Relaxed structures from a DFT study of these cases:
- dichlorobis(cyclopentadienyl)hafnium adsorbed on AlN(0001), with NH2 on three in four of the top Al atoms and NH3 on the rest
- the reaction N-H* + HfCp2Cl2 → N-Hf(C5H5)2Cl* + HCl (HfCp2Cl2 = dichlorobis(cyclopentadienyl)hafnium) on AlN(0001), with NH2 on three in four of the top Al atoms and NH3 on the rest
- the reaction N-H* + HfCp2Cl2 → N-Hf(C5H5)Cl2* + CpH (with that N pulled off the surface, so that the unit has no bond to the surface; HfCp2Cl2 = dichlorobis(cyclopentadienyl)hafnium) on AlN(0001), with NH2 on three in four of the top Al atoms and NH3 on the rest

They can include metastable forms and reference structures, such as a clean host or a free molecule. Learned potentials proposed many of the starting structures, and made any amorphous part.

A slab (Al48C10Cl2H46HfN60), relaxed in r2SCAN+rVV10 with the first 57 atoms held:
167
Lattice="10.7517 0 0 -5.3759 9.3113 0 0 0 32.5" pbc="T T F"
H 1.787 0.009 6
H -0.886 1.552 6
H 1.786 3.095 6
H 7.163 3.113 6
H 4.49 4.656 6
H 1.787 6.216 6
H 7.163 6.199 6
H -0.885 7.759 6
H 1.787 9.303 6
N 7.169 0.002 7.022
N 4.48 1.552 7.023
N 9.854 1.552 7.022
N 1.793 3.106 7.022
N 7.169 3.103 7.022
N -0.896 4.656 7.023
N 4.478 4.656 7.022
N -3.583 6.209 7.023
N 1.793 6.206 7.022
N -0.897 7.76 7.023
N 4.48 7.759 7.023
N -3.583 9.31 7.023
Al 3.621 0.063 7.587
Al 0.896 1.552 7.617
Al 6.199 1.552 7.587
Al 3.62 3.04 7.587
Al -1.755 3.167 7.587
Al 0.823 4.656 7.587
Al 6.272 4.656 7.617
Al -1.755 6.144 7.587
Al 3.62 6.271 7.587
Al 0.896 7.76 7.617
Al 6.199 7.759 7.587
Al 3.621 9.248 7.587
N 3.584 0 9.482
N 8.96 0 9.482
N 0.896 1.552 9.482
N 6.272 1.552 9.482
N -1.792 3.104 9.482
N 3.584 3.104 9.482
N 0.896 4.656 9.482
N 6.272 4.656 9.482
N -1.792 6.208 9.482
N 3.584 6.208 9.482
N -4.48 7.759 9.482
N 0.896 7.759 9.482
Al 1.792 0 10.07
Al 7.168 0 10.07
Al -0.896 1.552 10.07
Al 4.48 1.552 10.07
Al 1.792 3.104 10.07
Al 7.168 3.104 10.07
Al -0.896 4.656 10.07
Al 4.48 4.656 10.07
Al -3.584 6.208 10.07
Al 1.792 6.208 10.07
Al -0.896 7.759 10.07
Al 4.48 7.759 10.07
N 1.791 0.008 11.946
N 1.794 6.213 11.95
N 7.162 6.203 11.945
N -0.889 7.759 11.946
N 7.163 -0.001 11.952
N -0.892 1.548 11.951
N 4.48 1.555 11.958
N 1.787 3.103 11.951
N 7.168 3.109 11.951
N -0.894 4.654 11.959
N 4.484 4.651 11.951
N 4.479 7.759 11.958
Al -1.798 6.213 12.55
Al 8.954 0.003 12.567
Al 0.895 1.554 12.585
Al 6.277 1.557 12.568
Al 3.575 3.108 12.568
Al 8.959 3.095 12.565
Al 0.905 4.661 12.565
Al 6.271 4.654 12.584
Al 3.586 6.199 12.565
Al -4.472 7.763 12.552
Al 0.898 7.76 12.582
Al -1.792 9.306 12.555
N -1.785 3.092 14.449
N 0.904 4.676 14.448
N -1.803 6.214 14.424
N 3.598 6.193 14.448
N -4.467 7.767 14.426
N -1.789 9.301 14.431
N 0.895 1.555 14.465
N 6.273 1.566 14.452
N 3.562 3.102 14.453
N 6.272 4.655 14.462
N 0.898 7.759 14.461
N 3.572 9.307 14.452
Al 4.472 1.549 14.974
Al -0.9 4.663 14.952
Al 4.493 7.756 14.964
Al 1.8 0.004 15.066
Al 7.153 0.007 15.085
Al 9.857 1.537 15.092
Al 1.767 3.113 15.091
Al 7.178 3.114 15.094
Al 4.486 4.633 15.089
Al 1.813 6.224 15.084
Al 7.162 6.213 15.065
Al -0.897 7.75 15.059
N 1.871 0.086 16.929
N 6.995 0.054 16.931
N 9.888 1.378 16.937
N 4.417 1.491 16.907
N 1.569 3.157 16.936
N 7.302 3.214 16.936
N 4.546 4.455 16.925
N -0.923 4.741 16.876
N 7.061 6.234 16.926
N 1.939 6.376 16.927
N -0.855 7.66 16.93
N 4.581 7.729 16.894
H -0.858 5.741 17.147
H 1.02 0.549 17.244
H 5.211 0.924 17.227
H 3.52 1.044 17.189
H -0.128 4.189 17.22
H -1.812 4.345 17.208
H 7.086 5.268 17.25
H 5.42 7.176 17.171
H 3.709 7.306 17.23
H -0.031 8.196 17.208
H 4.668 8.698 17.223
H 4.501 2.45 17.263
H 7.188 0.913 17.423
H 9.058 1.1 17.437
H 7.968 2.643 17.434
H 1.85 3.988 17.439
H 3.711 4.242 17.449
H 2.524 5.739 17.45
H -2.904 6.667 17.395
H -1.626 8.159 17.363
H -3.541 8.495 17.391
H 1.991 8.575 17.441
H -0.35 2.071 17.467
H 1.865 2.358 17.483
H 6.454 3.321 17.478
H 5.101 5.087 17.488
H 1.099 6.536 17.468
H -0.759 6.454 19.152
H 3.039 7.662 19.246
H 0.178 3.944 19.47
H 0.552 8.571 19.628
Cl 2.889 4.787 20.058
C -0.688 5.904 20.081
C -0.222 4.578 20.247
C 2.605 7.933 20.194
C 1.285 8.386 20.399
Hf 1.392 6.116 21.419
C -1.08 6.382 21.36
C 3.237 7.817 21.455
C -0.287 4.253 21.616
H -1.504 7.352 21.567
H 4.234 7.446 21.632
C 1.102 8.56 21.799
H 0.05 3.333 22.069
C -0.827 5.367 22.305
H 0.209 8.919 22.285
C 2.314 8.227 22.441
H -0.984 5.433 23.37
H 2.486 8.229 23.505
Cl 2.123 5.305 23.55

A slab (Al48C10ClH45HfN60), relaxed in r2SCAN+rVV10 with the first 57 atoms held:
165
Lattice="10.7517 0 0 -5.3759 9.3113 0 0 0 32.5" pbc="T T F"
H 1.787 0.009 6
H -0.886 1.552 6
H 1.786 3.095 6
H 7.163 3.113 6
H 4.49 4.656 6
H 1.787 6.216 6
H 7.163 6.199 6
H -0.885 7.759 6
H 1.787 9.303 6
N 7.169 0.002 7.022
N 4.48 1.552 7.023
N 9.854 1.552 7.022
N 1.793 3.106 7.022
N 7.169 3.103 7.022
N -0.896 4.656 7.023
N 4.478 4.656 7.022
N -3.583 6.209 7.023
N 1.793 6.206 7.022
N -0.897 7.76 7.023
N 4.48 7.759 7.023
N -3.583 9.31 7.023
Al 3.621 0.063 7.587
Al 0.896 1.552 7.617
Al 6.199 1.552 7.587
Al 3.62 3.041 7.587
Al -1.755 3.167 7.587
Al 0.823 4.656 7.587
Al 6.272 4.656 7.617
Al -1.755 6.144 7.587
Al 3.62 6.271 7.587
Al 0.896 7.76 7.617
Al 6.199 7.759 7.587
Al 3.621 9.248 7.587
N 3.584 0 9.482
N 8.96 0 9.482
N 0.896 1.552 9.482
N 6.272 1.552 9.482
N -1.792 3.104 9.482
N 3.584 3.104 9.482
N 0.896 4.656 9.482
N 6.272 4.656 9.482
N -1.792 6.207 9.482
N 3.584 6.207 9.482
N -4.48 7.759 9.482
N 0.896 7.759 9.482
Al 1.792 0 10.07
Al 7.168 0 10.07
Al -0.896 1.552 10.07
Al 4.48 1.552 10.07
Al 1.792 3.104 10.07
Al 7.168 3.104 10.07
Al -0.896 4.656 10.07
Al 4.48 4.656 10.07
Al -3.584 6.207 10.07
Al 1.792 6.207 10.07
Al -0.896 7.759 10.07
Al 4.48 7.759 10.07
N 1.793 0.001 11.943
N 1.789 3.101 11.937
N -0.9 4.654 11.949
N 4.487 4.655 11.94
N 7.162 6.206 11.949
N 7.162 0 11.951
N 9.855 1.539 11.956
N 4.49 1.551 11.965
N 7.162 3.1 11.956
N 1.786 6.225 11.954
N -0.883 7.757 11.96
N 4.477 7.768 11.962
Al 3.58 3.11 12.546
Al 0.9 4.658 12.541
Al 3.585 6.202 12.544
Al 0.9 1.549 12.564
Al 6.288 1.541 12.598
Al 8.958 3.095 12.552
Al 6.273 4.654 12.579
Al -1.798 6.21 12.557
Al -4.476 7.763 12.565
Al 0.905 7.782 12.616
Al -1.793 9.305 12.556
Al 3.557 9.31 12.591
N 0.91 1.55 14.431
N -1.783 3.091 14.425
N 3.572 3.112 14.416
N 0.9 4.66 14.409
N -1.805 6.201 14.438
N 3.59 6.192 14.411
N -1.793 9.304 14.431
N 6.291 1.541 14.504
N 6.273 4.656 14.455
N -4.481 7.769 14.45
N 0.914 7.798 14.519
N 3.534 9.298 14.49
Al -0.878 1.531 15.024
Al 4.469 1.558 14.95
Al -0.889 4.649 14.954
Al 1.808 6.201 15.025
Al 4.47 7.745 14.967
Al 1.8 0.01 15.081
Al 1.783 3.109 15.053
Al 7.184 3.122 15.076
Al 4.477 4.647 15.057
Al 7.154 6.21 15.084
Al -0.903 7.75 15.051
Al 7.159 0.027 15.301
N 9.939 1.294 16.826
N 1.915 0.099 16.924
N 4.434 1.65 16.853
N 1.648 3.117 16.912
N 7.312 3.226 16.919
N -0.873 4.571 16.885
N 4.492 4.551 16.911
N 7.015 6.239 16.931
N 1.821 6.275 16.873
N -0.886 7.608 16.882
N 4.418 7.657 16.897
H 0.892 6.666 17.048
H 4.471 2.655 17.128
H 3.561 1.245 17.207
H 1.674 2.148 17.228
H -0.023 4.038 17.168
H -1.758 4.1 17.163
H 5.211 7.084 17.211
H 3.521 7.233 17.189
H 4.505 8.625 17.223
H 9.048 1.073 17.255
H 5.229 1.172 17.283
H 7.583 2.335 17.318
H 5.31 5.042 17.265
H -0.836 5.517 17.263
H -1.728 7.301 17.347
N 7.112 0.04 17.37
H 1.054 0.212 17.442
H -0.319 1.957 17.406
H 2.425 3.544 17.403
H 6.461 3.474 17.412
H 3.715 4.984 17.393
H 1.814 5.39 17.367
H -3.582 7.105 17.426
H -0.44 8.332 17.43
H 1.717 8.32 17.439
H -2.802 8.845 17.436
H 7.352 5.459 17.48
H 9.076 2.67 18.741
H 0.386 6.799 18.678
H 10.203 0.218 19.027
Hf 7.08 0.312 19.517
C 8.979 2.004 19.578
C 0.516 7.351 19.584
C 9.555 0.713 19.728
Cl 5.436 2.1 19.698
H -1.322 8.602 19.666
C -0.393 8.279 20.114
H 2.49 6.627 20.315
C 1.63 7.268 20.45
C 8.266 2.294 20.755
H 7.694 3.189 20.936
C 9.184 0.22 20.993
H 4.099 8.575 21.401
C 0.127 8.735 21.354
C 8.379 1.198 21.626
C 1.348 8.083 21.575
H 5.048 0.161 21.997
H 1.98 8.205 22.437
H 7.919 1.121 22.599

A slab (Al48C10ClH45HfN60), relaxed in r2SCAN+rVV10 with the first 57 atoms held:
165
Lattice="10.7517 0 0 -5.3759 9.3113 0 0 0 32.5" pbc="T T F"
H 1.787 0.009 6
H -0.886 1.552 6
H 1.786 3.095 6
H 7.163 3.113 6
H 4.49 4.656 6
H 1.787 6.216 6
H 7.163 6.199 6
H -0.885 7.759 6
H 1.787 9.303 6
N 7.169 0.002 7.022
N 4.48 1.552 7.023
N 9.854 1.552 7.022
N 1.793 3.106 7.022
N 7.169 3.103 7.022
N -0.896 4.656 7.023
N 4.478 4.656 7.022
N -3.583 6.209 7.023
N 1.793 6.206 7.022
N -0.897 7.76 7.023
N 4.48 7.759 7.023
N -3.583 9.31 7.023
Al 3.621 0.063 7.587
Al 0.896 1.552 7.617
Al 6.199 1.552 7.587
Al 3.62 3.04 7.587
Al -1.755 3.167 7.587
Al 0.823 4.656 7.587
Al 6.272 4.656 7.617
Al -1.755 6.144 7.587
Al 3.62 6.271 7.587
Al 0.896 7.76 7.617
Al 6.199 7.759 7.587
Al 3.621 9.248 7.587
N 3.584 0 9.482
N 8.96 0 9.482
N 0.896 1.552 9.482
N 6.272 1.552 9.482
N -1.792 3.104 9.482
N 3.584 3.104 9.482
N 0.896 4.656 9.482
N 6.272 4.656 9.482
N -1.792 6.208 9.482
N 3.584 6.208 9.482
N -4.48 7.759 9.482
N 0.896 7.759 9.482
Al 1.792 0 10.07
Al 7.168 0 10.07
Al -0.896 1.552 10.07
Al 4.48 1.552 10.07
Al 1.792 3.104 10.07
Al 7.168 3.104 10.07
Al -0.896 4.656 10.07
Al 4.48 4.656 10.07
Al -3.584 6.208 10.07
Al 1.792 6.208 10.07
Al -0.896 7.759 10.07
Al 4.48 7.759 10.07
N 1.796 0.004 11.947
N 1.788 3.097 11.939
N -0.901 4.655 11.948
N 4.484 4.654 11.937
N 7.165 6.209 11.946
N 1.789 9.309 11.949
N 4.488 1.549 11.966
N 9.858 1.538 11.954
N 7.164 3.099 11.956
N 1.785 6.224 11.954
N -0.885 7.759 11.96
N 4.478 7.77 11.963
Al 3.579 3.108 12.547
Al 0.899 4.655 12.536
Al 3.585 6.204 12.539
Al 8.935 0.004 12.595
Al 0.897 1.547 12.578
Al 6.285 1.536 12.589
Al 8.964 3.092 12.55
Al 6.271 4.659 12.564
Al -1.796 6.212 12.56
Al -4.472 7.766 12.563
Al 0.901 7.782 12.613
Al -1.793 9.304 12.569
N -1.776 3.085 14.422
N 3.573 3.113 14.419
N 0.898 4.654 14.402
N 6.268 4.663 14.434
N -1.802 6.201 14.443
N 3.591 6.197 14.405
N -4.474 7.772 14.445
N 0.903 1.546 14.451
N 6.289 1.533 14.489
N 0.909 7.797 14.513
N -1.787 9.303 14.453
N 3.537 9.306 14.498
Al 4.474 1.562 14.958
Al 7.181 3.122 15.023
Al -0.889 4.646 14.952
Al 4.478 4.652 15.047
Al 1.803 6.2 15.004
Al 4.477 7.751 14.953
Al 1.804 0.007 15.103
Al -0.881 1.531 15.07
Al 1.783 3.108 15.057
Al 7.154 6.208 15.074
Al -0.898 7.745 15.084
Al 7.155 0.019 15.291
N 1.812 6.265 16.838
N 1.903 0.077 16.941
N 9.911 1.3 16.892
N 4.47 1.695 16.865
N 1.644 3.107 16.915
N 7.245 3.231 16.852
N -0.886 4.567 16.882
N 4.502 4.579 16.912
N 6.996 6.254 16.922
N -0.88 7.564 16.922
N 4.428 7.681 16.875
H 4.52 2.707 17.119
H 0.892 6.649 17.069
H 3.522 7.251 17.124
H 3.604 1.312 17.248
H 1.669 2.133 17.217
H -0.041 4.033 17.172
H -1.77 4.097 17.154
H 5.289 5.141 17.236
H 5.211 7.104 17.203
H 4.505 8.642 17.23
H 9.016 1.074 17.314
H 5.251 1.196 17.295
H 7.345 2.309 17.259
H 6.394 3.606 17.254
H 1.838 5.383 17.335
H -0.846 5.52 17.253
H -1.761 7.301 17.341
H 2.4 3.538 17.433
H 3.696 4.978 17.374
H -3.595 7.153 17.359
H 1.754 8.27 17.379
N 1.726 9.304 17.36
H 1.063 0.223 17.484
H -0.352 1.96 17.48
H 7.381 5.516 17.497
H -0.468 8.284 17.502
H -2.757 8.953 17.502
H 8.703 2.613 18.53
H 0.514 6.461 18.929
H 3.205 6.732 18.918
H 6.244 3.163 19.425
Hf 6.982 0.085 19.514
C 8.282 2.27 19.451
Cl 4.557 0.467 19.701
C 1.124 6.904 19.694
C 2.532 7.07 19.684
C 6.998 2.582 19.932
H 9.938 1.065 20.322
C 8.933 1.453 20.403
C 0.641 7.415 20.914
C 2.905 7.702 20.889
C 6.868 1.993 21.218
H -0.393 7.458 21.212
H 3.911 7.953 21.185
C 8.071 1.336 21.518
C 1.728 7.907 21.652
H 5.989 2.032 21.843
H 8.294 0.806 22.428
H 1.663 8.361 22.627

A slab (Al48H36N60), relaxed in r2SCAN+rVV10 with the first 57 atoms held:
144
Lattice="10.7517 0 0 -5.3759 9.3113 0 0 0 32.5" pbc="T T F"
H 1.787 0.009 6
H -0.886 1.552 6
H 1.786 3.095 6
H 7.163 3.113 6
H 4.49 4.656 6
H 1.787 6.216 6
H 7.163 6.199 6
H -0.885 7.759 6
H 1.787 9.303 6
N 7.169 0.002 7.022
N 4.48 1.552 7.023
N 9.854 1.552 7.022
N 1.793 3.106 7.022
N 7.169 3.103 7.022
N -0.896 4.656 7.023
N 4.478 4.656 7.022
N -3.583 6.209 7.023
N 1.793 6.206 7.022
N -0.897 7.76 7.023
N 4.48 7.759 7.023
N -3.583 9.31 7.023
Al 3.621 0.063 7.587
Al 0.896 1.552 7.617
Al 6.199 1.552 7.587
Al 3.62 3.04 7.587
Al -1.755 3.167 7.587
Al 0.823 4.656 7.587
Al 6.272 4.656 7.617
Al -1.755 6.144 7.587
Al 3.62 6.271 7.587
Al 0.896 7.76 7.617
Al 6.199 7.759 7.587
Al 3.621 9.248 7.587
N 3.584 0 9.482
N 8.96 0 9.482
N 0.896 1.552 9.482
N 6.272 1.552 9.482
N -1.792 3.104 9.482
N 3.584 3.104 9.482
N 0.896 4.656 9.482
N 6.272 4.656 9.482
N -1.792 6.208 9.482
N 3.584 6.208 9.482
N -4.48 7.759 9.482
N 0.896 7.759 9.482
Al 1.792 0 10.07
Al 7.168 0 10.07
Al -0.896 1.552 10.07
Al 4.48 1.552 10.07
Al 1.792 3.104 10.07
Al 7.168 3.104 10.07
Al -0.896 4.656 10.07
Al 4.48 4.656 10.07
Al -3.584 6.208 10.07
Al 1.792 6.208 10.07
Al -0.896 7.759 10.07
Al 4.48 7.759 10.07
N 1.799 0.01 11.945
N 7.155 0 11.944
N -0.891 1.55 11.946
N 1.785 3.105 11.947
N 7.172 3.108 11.95
N 4.486 4.647 11.946
N 1.792 6.213 11.946
N 7.164 6.204 11.947
N -0.895 7.754 11.948
N 4.48 1.552 11.957
N -0.896 4.655 11.958
N 4.481 7.76 11.984
Al 8.935 0.024 12.54
Al 3.574 6.177 12.543
Al -4.445 7.768 12.544
Al 0.9 1.555 12.584
Al 6.274 1.561 12.572
Al -1.789 3.098 12.572
Al 3.574 3.102 12.568
Al 0.9 4.662 12.572
Al 6.274 4.651 12.587
Al -1.798 6.207 12.572
Al 0.891 7.759 12.584
Al -1.785 9.305 12.571
N 3.564 3.104 14.443
N 0.906 4.687 14.449
N -1.821 6.2 14.449
N 3.602 6.19 14.441
N -4.466 7.787 14.44
N -1.779 9.298 14.449
N 3.551 9.307 14.433
N 0.899 1.552 14.451
N 6.279 1.568 14.451
N -1.77 3.081 14.452
N 6.274 4.651 14.457
N 0.892 7.759 14.452
Al 4.484 7.764 14.711
Al 4.478 1.556 14.984
Al -0.893 4.656 14.985
Al 1.813 0.031 15.107
Al -0.878 1.521 15.092
Al 1.768 3.114 15.095
Al 7.191 3.117 15.094
Al 4.492 4.625 15.098
Al 1.81 6.233 15.104
Al 7.14 6.208 15.103
Al -0.895 7.734 15.092
Al 1.754 9.31 15.098
N 6.959 0.061 16.934
N 1.964 0.158 16.936
N 9.893 1.2 16.891
N 4.453 1.601 16.908
N 1.556 3.186 16.918
N 7.342 3.262 16.926
N 4.556 4.463 16.934
N -0.879 4.656 16.905
N 2.002 6.288 16.918
N 6.905 6.343 16.908
N -0.841 7.53 16.922
H 3.533 1.24 17.208
H 4.577 2.591 17.198
H -0.123 4.013 17.203
H -1.802 4.333 17.226
H -0.691 5.619 17.22
H 9.061 0.841 17.333
H 5.205 1.004 17.266
H 5.184 5.16 17.325
H 7.167 0.931 17.403
H 7.972 2.643 17.416
H 1.825 4.063 17.353
H 3.675 4.505 17.428
H 2.892 6.369 17.386
H -3.879 7.238 17.37
H -1.707 7.306 17.397
H -2.79 8.835 17.416
H 1.102 0.241 17.46
H -0.337 1.788 17.528
H 1.848 2.398 17.481
H 6.51 3.43 17.478
H 1.259 6.647 17.5
H -0.298 8.193 17.461
H 1.964 8.598 17.463
H 7.187 5.617 17.551
H 4.65 8.552 18.198
H 5.002 6.984 18.481
N 4.783 7.864 18.935
H 3.9 7.753 19.419

A slab (Al48C5Cl2H40HfN60), relaxed in r2SCAN+rVV10 with the first 57 atoms held:
156
Lattice="10.7517 0 0 -5.3759 9.3113 0 0 0 32.5" pbc="T T F"
H 1.787 0.009 6
H -0.886 1.552 6
H 1.786 3.095 6
H 7.163 3.113 6
H 4.49 4.656 6
H 1.787 6.216 6
H 7.163 6.199 6
H -0.885 7.759 6
H 1.787 9.303 6
N 7.169 0.002 7.022
N 4.48 1.552 7.023
N 9.854 1.552 7.022
N 1.793 3.106 7.022
N 7.169 3.103 7.022
N -0.896 4.656 7.023
N 4.478 4.656 7.022
N -3.583 6.209 7.023
N 1.793 6.206 7.022
N -0.897 7.76 7.023
N 4.48 7.759 7.023
N -3.583 9.31 7.023
Al 3.621 0.063 7.587
Al 0.896 1.552 7.617
Al 6.199 1.552 7.587
Al 3.62 3.04 7.587
Al -1.755 3.167 7.587
Al 0.823 4.656 7.587
Al 6.272 4.656 7.617
Al -1.755 6.144 7.587
Al 3.62 6.271 7.587
Al 0.896 7.76 7.617
Al 6.199 7.759 7.587
Al 3.621 9.248 7.587
N 3.584 0 9.482
N 8.96 0 9.482
N 0.896 1.552 9.482
N 6.272 1.552 9.482
N -1.792 3.104 9.482
N 3.584 3.104 9.482
N 0.896 4.656 9.482
N 6.272 4.656 9.482
N -1.792 6.208 9.482
N 3.584 6.208 9.482
N -4.48 7.759 9.482
N 0.896 7.759 9.482
Al 1.792 0 10.07
Al 7.168 0 10.07
Al -0.896 1.552 10.07
Al 4.48 1.552 10.07
Al 1.792 3.104 10.07
Al 7.168 3.104 10.07
Al -0.896 4.656 10.07
Al 4.48 4.656 10.07
Al -3.584 6.208 10.07
Al 1.792 6.208 10.07
Al -0.896 7.759 10.07
Al 4.48 7.759 10.07
N 1.798 0.009 11.947
N 7.157 0.001 11.945
N -0.891 1.551 11.948
N 1.786 3.104 11.947
N 7.171 3.108 11.95
N 4.486 4.646 11.946
N 1.791 6.213 11.945
N 7.164 6.204 11.948
N -0.894 7.755 11.946
N 4.481 1.552 11.957
N -0.896 4.655 11.956
N 4.481 7.76 11.984
Al 8.937 0.023 12.541
Al 3.574 6.176 12.543
Al -4.447 7.768 12.546
Al 0.9 1.557 12.585
Al 6.275 1.561 12.574
Al -1.79 3.1 12.572
Al 3.574 3.102 12.57
Al 0.9 4.66 12.571
Al 6.274 4.651 12.588
Al -1.795 6.209 12.567
Al 0.891 7.759 12.582
Al -1.784 9.306 12.571
N 3.565 3.103 14.445
N 0.905 4.682 14.444
N -1.813 6.203 14.442
N 3.6 6.188 14.438
N -4.468 7.785 14.446
N 0.89 7.761 14.448
N -1.78 9.3 14.449
N 3.556 9.307 14.437
N 0.899 1.554 14.455
N 6.281 1.567 14.455
N -1.774 3.084 14.452
N 6.274 4.651 14.459
Al 4.48 7.759 14.716
Al 4.48 1.555 14.989
Al -0.891 4.658 14.983
Al 1.815 0.033 15.104
Al -0.88 1.527 15.086
Al 1.771 3.117 15.102
Al 7.19 3.117 15.1
Al 4.49 4.626 15.102
Al 1.806 6.231 15.102
Al 7.15 6.204 15.09
Al -0.895 7.736 15.093
Al 1.757 9.306 15.098
N 6.997 0.06 16.938
N 1.982 0.157 16.932
N 9.93 1.264 16.903
N 4.471 1.614 16.914
N 1.574 3.198 16.93
N 7.336 3.26 16.932
N 4.576 4.462 16.933
N -0.858 4.676 16.905
N 1.997 6.26 16.904
N 6.96 6.321 16.904
N -0.804 7.566 16.923
H 3.555 1.262 17.225
H 4.593 2.612 17.189
H -0.089 4.051 17.208
H -1.769 4.353 17.247
H -0.678 5.646 17.205
H 5.219 1.022 17.285
H 1.862 4.08 17.348
H 5.246 5.108 17.335
H 7.194 0.955 17.367
H 9.072 1.081 17.4
H -0.233 1.901 17.428
H 7.99 2.69 17.448
H 2.882 6.424 17.363
H -3.605 7.199 17.365
H -0.167 8.188 17.408
H 2.088 8.632 17.45
H -2.725 8.865 17.388
H 1.135 0.201 17.484
H 1.895 2.418 17.488
H 6.511 3.435 17.492
H 3.718 4.55 17.46
H 7.25 5.559 17.503
H 1.252 6.607 17.492
H -1.607 7.36 17.499
H 5.258 7.152 17.659
H 4.607 8.692 17.731
N 4.659 7.788 18.208
H 7.731 0.187 19.685
H -0.495 1.115 19.726
Hf 4.585 7.311 20.138
Cl 3.217 5.38 20.242
C 3.099 9.292 20.441
C 9.804 0.472 20.465
Cl 6.768 6.502 20.553
C 2.917 8.464 21.574
C 5.069 9.253 21.607
H 2.018 7.923 21.826
H 0.72 0.106 21.893
C 4.136 8.434 22.291
H 4.33 7.865 23.188

A slab (Al48C5Cl2H40HfN60), relaxed in r2SCAN+rVV10 with the first 57 atoms held:
156
Lattice="10.7517 0 0 -5.3759 9.3113 0 0 0 32.5" pbc="T T F"
H 1.787 0.009 6
H -0.886 1.552 6
H 1.786 3.095 6
H 7.163 3.113 6
H 4.49 4.656 6
H 1.787 6.216 6
H 7.163 6.199 6
H -0.885 7.759 6
H 1.787 9.303 6
N 7.169 0.002 7.022
N 4.48 1.552 7.023
N 9.854 1.552 7.022
N 1.793 3.106 7.022
N 7.169 3.103 7.022
N -0.896 4.656 7.023
N 4.478 4.656 7.022
N -3.583 6.209 7.023
N 1.793 6.206 7.022
N -0.897 7.76 7.023
N 4.48 7.759 7.023
N -3.583 9.31 7.023
Al 3.621 0.063 7.587
Al 0.896 1.552 7.617
Al 6.199 1.552 7.587
Al 3.62 3.04 7.587
Al -1.755 3.167 7.587
Al 0.823 4.656 7.587
Al 6.272 4.656 7.617
Al -1.755 6.144 7.587
Al 3.62 6.271 7.587
Al 0.896 7.76 7.617
Al 6.199 7.759 7.587
Al 3.621 9.248 7.587
N 3.584 0 9.482
N 8.96 0 9.482
N 0.896 1.552 9.482
N 6.272 1.552 9.482
N -1.792 3.104 9.482
N 3.584 3.104 9.482
N 0.896 4.656 9.482
N 6.272 4.656 9.482
N -1.792 6.208 9.482
N 3.584 6.208 9.482
N -4.48 7.759 9.482
N 0.896 7.759 9.482
Al 1.792 0 10.07
Al 7.168 0 10.07
Al -0.896 1.552 10.07
Al 4.48 1.552 10.07
Al 1.792 3.104 10.07
Al 7.168 3.104 10.07
Al -0.896 4.656 10.07
Al 4.48 4.656 10.07
Al -3.584 6.208 10.07
Al 1.792 6.208 10.07
Al -0.896 7.759 10.07
Al 4.48 7.759 10.07
N 1.796 0.009 11.946
N 7.157 0.002 11.947
N -0.891 1.551 11.949
N 1.787 3.105 11.949
N 7.171 3.108 11.949
N 4.486 4.644 11.944
N 1.79 6.213 11.946
N 7.164 6.204 11.945
N -0.892 7.753 11.946
N 4.481 1.552 11.956
N -0.896 4.655 11.957
N 4.479 7.761 11.983
Al 8.937 0.025 12.546
Al 3.575 6.174 12.538
Al -4.449 7.765 12.543
Al 0.899 1.557 12.586
Al 6.274 1.562 12.575
Al -1.791 3.101 12.572
Al 3.575 3.101 12.571
Al 0.899 4.66 12.571
Al 6.275 4.652 12.585
Al -1.798 6.208 12.571
Al 0.892 7.762 12.584
Al -1.784 9.303 12.566
N -1.818 6.202 14.445
N 3.601 6.182 14.429
N -4.474 7.78 14.44
N -1.781 9.294 14.439
N 3.559 9.31 14.447
N 0.898 1.557 14.457
N 6.276 1.569 14.455
N -1.776 3.087 14.45
N 3.565 3.1 14.45
N 0.905 4.683 14.451
N 6.274 4.654 14.452
N 0.897 7.765 14.452
Al 4.476 7.755 14.714
Al 4.475 1.548 14.99
Al -0.897 4.66 14.985
Al 1.814 0.024 15.088
Al 7.133 0.003 15.11
Al -0.882 1.537 15.095
Al 1.771 3.118 15.096
Al 7.184 3.12 15.101
Al 4.498 4.623 15.094
Al 1.806 6.238 15.088
Al 7.147 6.21 15.108
Al -0.892 7.736 15.097
N 6.964 0.088 16.938
N 1.9 0.151 16.929
N 9.873 1.303 16.918
N 4.424 1.476 16.913
N 1.571 3.161 16.93
N 7.321 3.271 16.93
N 4.528 4.453 16.917
N -0.9 4.698 16.906
N -3.687 6.387 16.924
N 2.072 6.407 16.89
N -0.839 7.525 16.92
H 5.192 0.862 17.217
H 3.504 1.068 17.188
H -0.148 4.083 17.24
H -1.818 4.369 17.231
H -0.741 5.688 17.186
H 0.974 0.402 17.267
H 9.004 1.014 17.346
H 4.559 2.417 17.291
H 2.736 5.774 17.315
H 6.316 6.933 17.336
H 7.111 0.976 17.397
H 1.81 3.999 17.442
H 3.716 4.15 17.434
H -1.74 7.37 17.362
H -3.233 8.578 17.362
H -0.401 1.981 17.498
H 1.842 2.347 17.468
H 7.944 2.681 17.46
H 6.487 3.474 17.467
H 5.063 5.091 17.489
H 7.163 5.546 17.478
H 1.295 6.568 17.517
H -0.272 8.158 17.467
H 1.955 8.648 17.507
H 3.668 7.405 17.72
H 4.649 8.749 17.822
N 4.42 7.856 18.262
H 1.435 0.116 19.455
Cl 5.716 5.177 20.106
H 9.792 1.106 20.155
Hf 4.602 7.276 20.161
C -4.509 9.154 20.333
C 10.354 0.364 20.702
Cl 2.385 6.7 20.73
H -3.236 7.595 21.283
C -4.135 8.193 21.299
C 4.571 9.036 21.897
C 5.584 8.114 22.263
H 3.642 9.198 22.421
H 5.559 7.447 23.113
